Relaxed structures from a DFT study of H2 adsorbed on Ir(111) precovered with 16.5 Si per nm²

They can include metastable forms and reference structures, such as a clean host or a free molecule. Learned potentials proposed many of the starting structures, and made any amorphous part.

A slab (H2Ir96Si17), relaxed in rev-vdW-DF2 with the first 64 atoms held:
115
Lattice="10.9144 0 0 -5.4572 9.4522 0 0 0 30" pbc="T T F"
Ir 1.364 0.788 6
Ir 4.093 0.788 6
Ir 6.822 0.788 6
Ir 9.55 0.788 6
Ir 0 3.151 6
Ir 2.729 3.151 6
Ir 5.457 3.151 6
Ir 8.186 3.151 6
Ir -1.364 5.514 6
Ir 1.364 5.514 6
Ir 4.093 5.514 6
Ir 6.822 5.514 6
Ir -2.729 7.877 6
Ir 0 7.877 6
Ir 2.729 7.877 6
Ir 5.457 7.877 6
Ir 0 0 8.228
Ir 2.729 0 8.228
Ir 5.457 0 8.228
Ir 8.186 0 8.228
Ir -1.364 2.363 8.228
Ir 1.364 2.363 8.228
Ir 4.093 2.363 8.228
Ir 6.822 2.363 8.228
Ir -2.729 4.726 8.228
Ir 0 4.726 8.228
Ir 2.729 4.726 8.228
Ir 5.457 4.726 8.228
Ir -4.093 7.089 8.228
Ir -1.364 7.089 8.228
Ir 1.364 7.089 8.228
Ir 4.093 7.089 8.228
Ir 0 1.575 10.456
Ir 2.729 1.575 10.456
Ir 5.457 1.575 10.456
Ir 8.186 1.575 10.456
Ir -1.364 3.938 10.456
Ir 1.364 3.938 10.456
Ir 4.093 3.938 10.456
Ir 6.822 3.938 10.456
Ir -2.729 6.301 10.456
Ir 0 6.301 10.456
Ir 2.729 6.301 10.456
Ir 5.457 6.301 10.456
Ir -4.093 8.665 10.456
Ir -1.364 8.665 10.456
Ir 1.364 8.665 10.456
Ir 4.093 8.665 10.456
Ir 1.364 0.788 12.684
Ir 4.093 0.788 12.684
Ir 6.822 0.788 12.684
Ir 9.55 0.788 12.684
Ir 0 3.151 12.684
Ir 2.729 3.151 12.684
Ir 5.457 3.151 12.684
Ir 8.186 3.151 12.684
Ir -1.364 5.514 12.684
Ir 1.364 5.514 12.684
Ir 4.093 5.514 12.684
Ir 6.822 5.514 12.684
Ir -2.729 7.877 12.684
Ir 0 7.877 12.684
Ir 2.729 7.877 12.684
Ir 5.457 7.877 12.684
Ir 0.007 0.004 14.913
Ir 5.466 0.002 14.914
Ir 8.181 0.002 14.904
Ir -1.369 2.37 14.91
Ir 1.355 2.358 14.883
Ir 4.097 2.359 14.918
Ir 6.811 2.353 14.905
Ir -2.723 4.719 14.905
Ir -0.017 4.713 14.893
Ir 2.733 4.725 14.918
Ir 5.461 4.715 14.904
Ir -4.082 7.086 14.918
Ir -1.364 7.083 14.876
Ir 1.376 7.092 14.922
Ir 4.095 7.087 14.898
Ir -2.735 9.441 14.883
Ir 2.747 1.586 17.099
Ir 8.2 1.577 17.139
Ir 1.384 3.941 17.136
Ir 6.827 3.962 17.139
Ir 0.028 6.296 17.124
Ir -1.32 8.672 17.086
Ir 4.093 8.654 17.13
Ir 0.004 1.571 17.181
Ir -1.329 3.932 17.245
Ir 4.102 3.963 17.204
Ir -2.689 6.303 17.16
Ir 2.744 6.309 17.185
Ir 5.447 6.303 17.163
Ir 1.407 8.657 17.283
Ir 5.455 1.587 17.441
Ir -4.046 8.673 17.364
Si 3.649 0.521 19.127
Si 6.988 2.488 19.145
Si 2.135 2.833 19.144
Si 7.754 4.963 19.131
Si 0.774 5.164 19.138
Si -0.489 7.514 19.127
Si 5.425 7.856 19.115
Si 9.475 1.583 19.22
Si -2.879 7.536 19.25
Si 0.931 0.753 19.322
Si 4.818 5.327 19.279
Si 2.971 8.757 19.296
Si 4.522 2.943 19.438
Si 6.14 0.143 19.459
Si -1.151 3.908 19.747
Si 2.735 6.377 19.673
Si 6.503 6.343 20.836
H 7.74 1.822 22.34
H 8.116 1.8 22.992

A slab (H2Ir96Si17), relaxed in rev-vdW-DF2 with the first 64 atoms held:
115
Lattice="10.9144 0 0 -5.4572 9.4522 0 0 0 30" pbc="T T F"
Ir 1.364 0.788 6
Ir 4.093 0.788 6
Ir 6.822 0.788 6
Ir 9.55 0.788 6
Ir 0 3.151 6
Ir 2.729 3.151 6
Ir 5.457 3.151 6
Ir 8.186 3.151 6
Ir -1.364 5.514 6
Ir 1.364 5.514 6
Ir 4.093 5.514 6
Ir 6.822 5.514 6
Ir -2.729 7.877 6
Ir 0 7.877 6
Ir 2.729 7.877 6
Ir 5.457 7.877 6
Ir 0 0 8.228
Ir 2.729 0 8.228
Ir 5.457 0 8.228
Ir 8.186 0 8.228
Ir -1.364 2.363 8.228
Ir 1.364 2.363 8.228
Ir 4.093 2.363 8.228
Ir 6.822 2.363 8.228
Ir -2.729 4.726 8.228
Ir 0 4.726 8.228
Ir 2.729 4.726 8.228
Ir 5.457 4.726 8.228
Ir -4.093 7.089 8.228
Ir -1.364 7.089 8.228
Ir 1.364 7.089 8.228
Ir 4.093 7.089 8.228
Ir 0 1.575 10.456
Ir 2.729 1.575 10.456
Ir 5.457 1.575 10.456
Ir 8.186 1.575 10.456
Ir -1.364 3.938 10.456
Ir 1.364 3.938 10.456
Ir 4.093 3.938 10.456
Ir 6.822 3.938 10.456
Ir -2.729 6.301 10.456
Ir 0 6.301 10.456
Ir 2.729 6.301 10.456
Ir 5.457 6.301 10.456
Ir -4.093 8.665 10.456
Ir -1.364 8.665 10.456
Ir 1.364 8.665 10.456
Ir 4.093 8.665 10.456
Ir 1.364 0.788 12.684
Ir 4.093 0.788 12.684
Ir 6.822 0.788 12.684
Ir 9.55 0.788 12.684
Ir 0 3.151 12.684
Ir 2.729 3.151 12.684
Ir 5.457 3.151 12.684
Ir 8.186 3.151 12.684
Ir -1.364 5.514 12.684
Ir 1.364 5.514 12.684
Ir 4.093 5.514 12.684
Ir 6.822 5.514 12.684
Ir -2.729 7.877 12.684
Ir 0 7.877 12.684
Ir 2.729 7.877 12.684
Ir 5.457 7.877 12.684
Ir 0.007 0.004 14.913
Ir 5.466 0.002 14.914
Ir 8.181 0.002 14.905
Ir -1.369 2.37 14.91
Ir 1.355 2.358 14.883
Ir 4.097 2.359 14.918
Ir 6.811 2.353 14.906
Ir -2.724 4.719 14.905
Ir -0.018 4.713 14.893
Ir 2.733 4.725 14.918
Ir 5.461 4.715 14.904
Ir -4.082 7.086 14.919
Ir -1.363 7.083 14.876
Ir 1.376 7.092 14.922
Ir 4.095 7.087 14.897
Ir -2.735 9.441 14.883
Ir 2.748 1.586 17.099
Ir 8.2 1.578 17.14
Ir 1.383 3.942 17.134
Ir 6.827 3.962 17.14
Ir 0.028 6.296 17.124
Ir -1.32 8.672 17.086
Ir 4.094 8.653 17.13
Ir 0.005 1.571 17.182
Ir -1.329 3.932 17.245
Ir 4.102 3.963 17.203
Ir -2.69 6.303 17.16
Ir 2.745 6.309 17.184
Ir 5.446 6.303 17.163
Ir 1.407 8.656 17.284
Ir 5.456 1.587 17.442
Ir -4.046 8.672 17.363
Si 3.65 0.522 19.127
Si 6.988 2.488 19.148
Si 2.135 2.834 19.141
Si 7.754 4.963 19.13
Si 0.776 5.163 19.138
Si -0.489 7.514 19.127
Si 5.425 7.855 19.114
Si 9.476 1.583 19.221
Si -2.879 7.536 19.25
Si 0.933 0.752 19.322
Si 4.816 5.327 19.28
Si 2.972 8.757 19.296
Si 4.522 2.942 19.436
Si 6.14 0.143 19.46
Si -1.151 3.908 19.748
Si 2.734 6.378 19.672
Si 6.502 6.341 20.835
H 2.573 3.689 22.345
H 2.644 4.003 23.025

A slab (H2Ir96Si17), relaxed in rev-vdW-DF2 with the first 64 atoms held:
115
Lattice="10.9144 0 0 -5.4572 9.4522 0 0 0 30" pbc="T T F"
Ir 1.364 0.788 6
Ir 4.093 0.788 6
Ir 6.822 0.788 6
Ir 9.55 0.788 6
Ir 0 3.151 6
Ir 2.729 3.151 6
Ir 5.457 3.151 6
Ir 8.186 3.151 6
Ir -1.364 5.514 6
Ir 1.364 5.514 6
Ir 4.093 5.514 6
Ir 6.822 5.514 6
Ir -2.729 7.877 6
Ir 0 7.877 6
Ir 2.729 7.877 6
Ir 5.457 7.877 6
Ir 0 0 8.228
Ir 2.729 0 8.228
Ir 5.457 0 8.228
Ir 8.186 0 8.228
Ir -1.364 2.363 8.228
Ir 1.364 2.363 8.228
Ir 4.093 2.363 8.228
Ir 6.822 2.363 8.228
Ir -2.729 4.726 8.228
Ir 0 4.726 8.228
Ir 2.729 4.726 8.228
Ir 5.457 4.726 8.228
Ir -4.093 7.089 8.228
Ir -1.364 7.089 8.228
Ir 1.364 7.089 8.228
Ir 4.093 7.089 8.228
Ir 0 1.575 10.456
Ir 2.729 1.575 10.456
Ir 5.457 1.575 10.456
Ir 8.186 1.575 10.456
Ir -1.364 3.938 10.456
Ir 1.364 3.938 10.456
Ir 4.093 3.938 10.456
Ir 6.822 3.938 10.456
Ir -2.729 6.301 10.456
Ir 0 6.301 10.456
Ir 2.729 6.301 10.456
Ir 5.457 6.301 10.456
Ir -4.093 8.665 10.456
Ir -1.364 8.665 10.456
Ir 1.364 8.665 10.456
Ir 4.093 8.665 10.456
Ir 1.364 0.788 12.684
Ir 4.093 0.788 12.684
Ir 6.822 0.788 12.684
Ir 9.55 0.788 12.684
Ir 0 3.151 12.684
Ir 2.729 3.151 12.684
Ir 5.457 3.151 12.684
Ir 8.186 3.151 12.684
Ir -1.364 5.514 12.684
Ir 1.364 5.514 12.684
Ir 4.093 5.514 12.684
Ir 6.822 5.514 12.684
Ir -2.729 7.877 12.684
Ir 0 7.877 12.684
Ir 2.729 7.877 12.684
Ir 5.457 7.877 12.684
Ir 0.007 0.004 14.912
Ir 5.466 0.002 14.914
Ir 8.181 0.002 14.904
Ir -1.368 2.37 14.91
Ir 1.355 2.358 14.883
Ir 4.097 2.359 14.918
Ir 6.811 2.353 14.905
Ir -2.723 4.719 14.905
Ir -0.017 4.713 14.893
Ir 2.733 4.725 14.918
Ir 5.461 4.715 14.904
Ir -4.082 7.086 14.918
Ir -1.364 7.083 14.876
Ir 1.376 7.092 14.922
Ir 4.095 7.087 14.898
Ir -2.735 9.441 14.883
Ir 2.747 1.586 17.099
Ir 8.2 1.577 17.139
Ir 1.384 3.941 17.136
Ir 6.827 3.962 17.14
Ir 0.028 6.296 17.123
Ir -1.32 8.671 17.085
Ir 4.093 8.653 17.13
Ir 0.005 1.571 17.181
Ir -1.329 3.932 17.244
Ir 4.102 3.963 17.204
Ir -2.69 6.303 17.16
Ir 2.744 6.309 17.186
Ir 5.446 6.303 17.162
Ir 1.407 8.657 17.283
Ir 5.455 1.587 17.442
Ir -4.046 8.672 17.364
Si 3.649 0.521 19.127
Si 6.988 2.487 19.145
Si 2.135 2.833 19.144
Si 7.754 4.963 19.13
Si 0.774 5.164 19.138
Si -0.489 7.514 19.127
Si 5.425 7.855 19.115
Si 9.475 1.582 19.219
Si -2.879 7.536 19.25
Si 0.931 0.753 19.322
Si 4.817 5.327 19.278
Si 2.971 8.756 19.296
Si 4.522 2.942 19.438
Si 6.14 0.142 19.459
Si -1.151 3.907 19.746
Si 2.734 6.377 19.674
Si 6.502 6.341 20.835
H 7.82 1.713 22.339
H 8.21 1.694 22.983

A slab (H2Ir96Si17), relaxed in rev-vdW-DF2 with the first 64 atoms held:
115
Lattice="10.9144 0 0 -5.4572 9.4522 0 0 0 30" pbc="T T F"
Ir 1.364 0.788 6
Ir 4.093 0.788 6
Ir 6.822 0.788 6
Ir 9.55 0.788 6
Ir 0 3.151 6
Ir 2.729 3.151 6
Ir 5.457 3.151 6
Ir 8.186 3.151 6
Ir -1.364 5.514 6
Ir 1.364 5.514 6
Ir 4.093 5.514 6
Ir 6.822 5.514 6
Ir -2.729 7.877 6
Ir 0 7.877 6
Ir 2.729 7.877 6
Ir 5.457 7.877 6
Ir 0 0 8.228
Ir 2.729 0 8.228
Ir 5.457 0 8.228
Ir 8.186 0 8.228
Ir -1.364 2.363 8.228
Ir 1.364 2.363 8.228
Ir 4.093 2.363 8.228
Ir 6.822 2.363 8.228
Ir -2.729 4.726 8.228
Ir 0 4.726 8.228
Ir 2.729 4.726 8.228
Ir 5.457 4.726 8.228
Ir -4.093 7.089 8.228
Ir -1.364 7.089 8.228
Ir 1.364 7.089 8.228
Ir 4.093 7.089 8.228
Ir 0 1.575 10.456
Ir 2.729 1.575 10.456
Ir 5.457 1.575 10.456
Ir 8.186 1.575 10.456
Ir -1.364 3.938 10.456
Ir 1.364 3.938 10.456
Ir 4.093 3.938 10.456
Ir 6.822 3.938 10.456
Ir -2.729 6.301 10.456
Ir 0 6.301 10.456
Ir 2.729 6.301 10.456
Ir 5.457 6.301 10.456
Ir -4.093 8.665 10.456
Ir -1.364 8.665 10.456
Ir 1.364 8.665 10.456
Ir 4.093 8.665 10.456
Ir 1.364 0.788 12.684
Ir 4.093 0.788 12.684
Ir 6.822 0.788 12.684
Ir 9.55 0.788 12.684
Ir 0 3.151 12.684
Ir 2.729 3.151 12.684
Ir 5.457 3.151 12.684
Ir 8.186 3.151 12.684
Ir -1.364 5.514 12.684
Ir 1.364 5.514 12.684
Ir 4.093 5.514 12.684
Ir 6.822 5.514 12.684
Ir -2.729 7.877 12.684
Ir 0 7.877 12.684
Ir 2.729 7.877 12.684
Ir 5.457 7.877 12.684
Ir 0.007 0.004 14.913
Ir 5.466 0.002 14.914
Ir 8.181 0.002 14.905
Ir -1.369 2.37 14.91
Ir 1.355 2.358 14.883
Ir 4.097 2.359 14.918
Ir 6.811 2.353 14.905
Ir -2.723 4.719 14.905
Ir -0.017 4.713 14.893
Ir 2.733 4.725 14.919
Ir 5.461 4.715 14.904
Ir -4.082 7.086 14.918
Ir -1.364 7.083 14.876
Ir 1.376 7.092 14.922
Ir 4.095 7.087 14.898
Ir -2.735 9.441 14.883
Ir 2.747 1.587 17.099
Ir 8.2 1.577 17.139
Ir 1.384 3.941 17.136
Ir 6.827 3.962 17.139
Ir 0.028 6.296 17.124
Ir -1.32 8.672 17.085
Ir 4.093 8.654 17.13
Ir 0.004 1.571 17.181
Ir -1.329 3.932 17.245
Ir 4.102 3.963 17.205
Ir -2.69 6.303 17.16
Ir 2.744 6.309 17.185
Ir 5.446 6.303 17.162
Ir 1.407 8.657 17.283
Ir 5.455 1.587 17.442
Ir -4.046 8.673 17.363
Si 3.649 0.521 19.127
Si 6.988 2.488 19.145
Si 2.136 2.833 19.144
Si 7.753 4.963 19.131
Si 0.774 5.164 19.138
Si -0.489 7.515 19.127
Si 5.425 7.856 19.115
Si 9.475 1.583 19.219
Si -2.879 7.536 19.25
Si 0.931 0.753 19.322
Si 4.816 5.328 19.278
Si 2.971 8.756 19.296
Si 4.522 2.943 19.438
Si 6.14 0.143 19.46
Si -1.151 3.908 19.747
Si 2.734 6.378 19.674
Si 6.502 6.342 20.835
H 7.765 1.794 22.345
H 8.162 1.775 22.984

A slab (H2Ir96Si17), relaxed in rev-vdW-DF2 with the first 64 atoms held:
115
Lattice="10.9144 0 0 -5.4572 9.4522 0 0 0 30" pbc="T T F"
Ir 1.364 0.788 6
Ir 4.093 0.788 6
Ir 6.822 0.788 6
Ir 9.55 0.788 6
Ir 0 3.151 6
Ir 2.729 3.151 6
Ir 5.457 3.151 6
Ir 8.186 3.151 6
Ir -1.364 5.514 6
Ir 1.364 5.514 6
Ir 4.093 5.514 6
Ir 6.822 5.514 6
Ir -2.729 7.877 6
Ir 0 7.877 6
Ir 2.729 7.877 6
Ir 5.457 7.877 6
Ir 0 0 8.228
Ir 2.729 0 8.228
Ir 5.457 0 8.228
Ir 8.186 0 8.228
Ir -1.364 2.363 8.228
Ir 1.364 2.363 8.228
Ir 4.093 2.363 8.228
Ir 6.822 2.363 8.228
Ir -2.729 4.726 8.228
Ir 0 4.726 8.228
Ir 2.729 4.726 8.228
Ir 5.457 4.726 8.228
Ir -4.093 7.089 8.228
Ir -1.364 7.089 8.228
Ir 1.364 7.089 8.228
Ir 4.093 7.089 8.228
Ir 0 1.575 10.456
Ir 2.729 1.575 10.456
Ir 5.457 1.575 10.456
Ir 8.186 1.575 10.456
Ir -1.364 3.938 10.456
Ir 1.364 3.938 10.456
Ir 4.093 3.938 10.456
Ir 6.822 3.938 10.456
Ir -2.729 6.301 10.456
Ir 0 6.301 10.456
Ir 2.729 6.301 10.456
Ir 5.457 6.301 10.456
Ir -4.093 8.665 10.456
Ir -1.364 8.665 10.456
Ir 1.364 8.665 10.456
Ir 4.093 8.665 10.456
Ir 1.364 0.788 12.684
Ir 4.093 0.788 12.684
Ir 6.822 0.788 12.684
Ir 9.55 0.788 12.684
Ir 0 3.151 12.684
Ir 2.729 3.151 12.684
Ir 5.457 3.151 12.684
Ir 8.186 3.151 12.684
Ir -1.364 5.514 12.684
Ir 1.364 5.514 12.684
Ir 4.093 5.514 12.684
Ir 6.822 5.514 12.684
Ir -2.729 7.877 12.684
Ir 0 7.877 12.684
Ir 2.729 7.877 12.684
Ir 5.457 7.877 12.684
Ir 0.007 0.004 14.913
Ir 5.466 0.002 14.914
Ir 8.181 0.002 14.905
Ir -1.369 2.37 14.91
Ir 1.355 2.358 14.883
Ir 4.097 2.359 14.918
Ir 6.811 2.353 14.906
Ir -2.724 4.719 14.905
Ir -0.018 4.713 14.893
Ir 2.733 4.725 14.918
Ir 5.461 4.715 14.904
Ir -4.082 7.086 14.919
Ir -1.363 7.083 14.876
Ir 1.376 7.092 14.922
Ir 4.095 7.087 14.897
Ir -2.735 9.441 14.883
Ir 2.748 1.586 17.099
Ir 8.2 1.578 17.14
Ir 1.383 3.942 17.135
Ir 6.827 3.962 17.14
Ir 0.028 6.296 17.124
Ir -1.32 8.672 17.086
Ir 4.094 8.653 17.13
Ir 0.004 1.571 17.181
Ir -1.329 3.932 17.246
Ir 4.102 3.963 17.203
Ir -2.689 6.303 17.16
Ir 2.745 6.309 17.182
Ir 5.446 6.303 17.163
Ir 1.407 8.656 17.284
Ir 5.456 1.587 17.441
Ir -4.046 8.672 17.363
Si 3.65 0.522 19.128
Si 6.988 2.488 19.148
Si 2.135 2.834 19.142
Si 7.754 4.963 19.13
Si 0.776 5.163 19.138
Si -0.488 7.514 19.127
Si 5.425 7.855 19.114
Si 9.476 1.583 19.221
Si -2.878 7.536 19.25
Si 0.933 0.752 19.322
Si 4.818 5.326 19.28
Si 2.972 8.756 19.296
Si 4.522 2.942 19.435
Si 6.14 0.143 19.46
Si -1.151 3.908 19.748
Si 2.735 6.377 19.67
Si 6.502 6.342 20.836
H 2.702 3.784 22.358
H 2.901 4.066 23.026
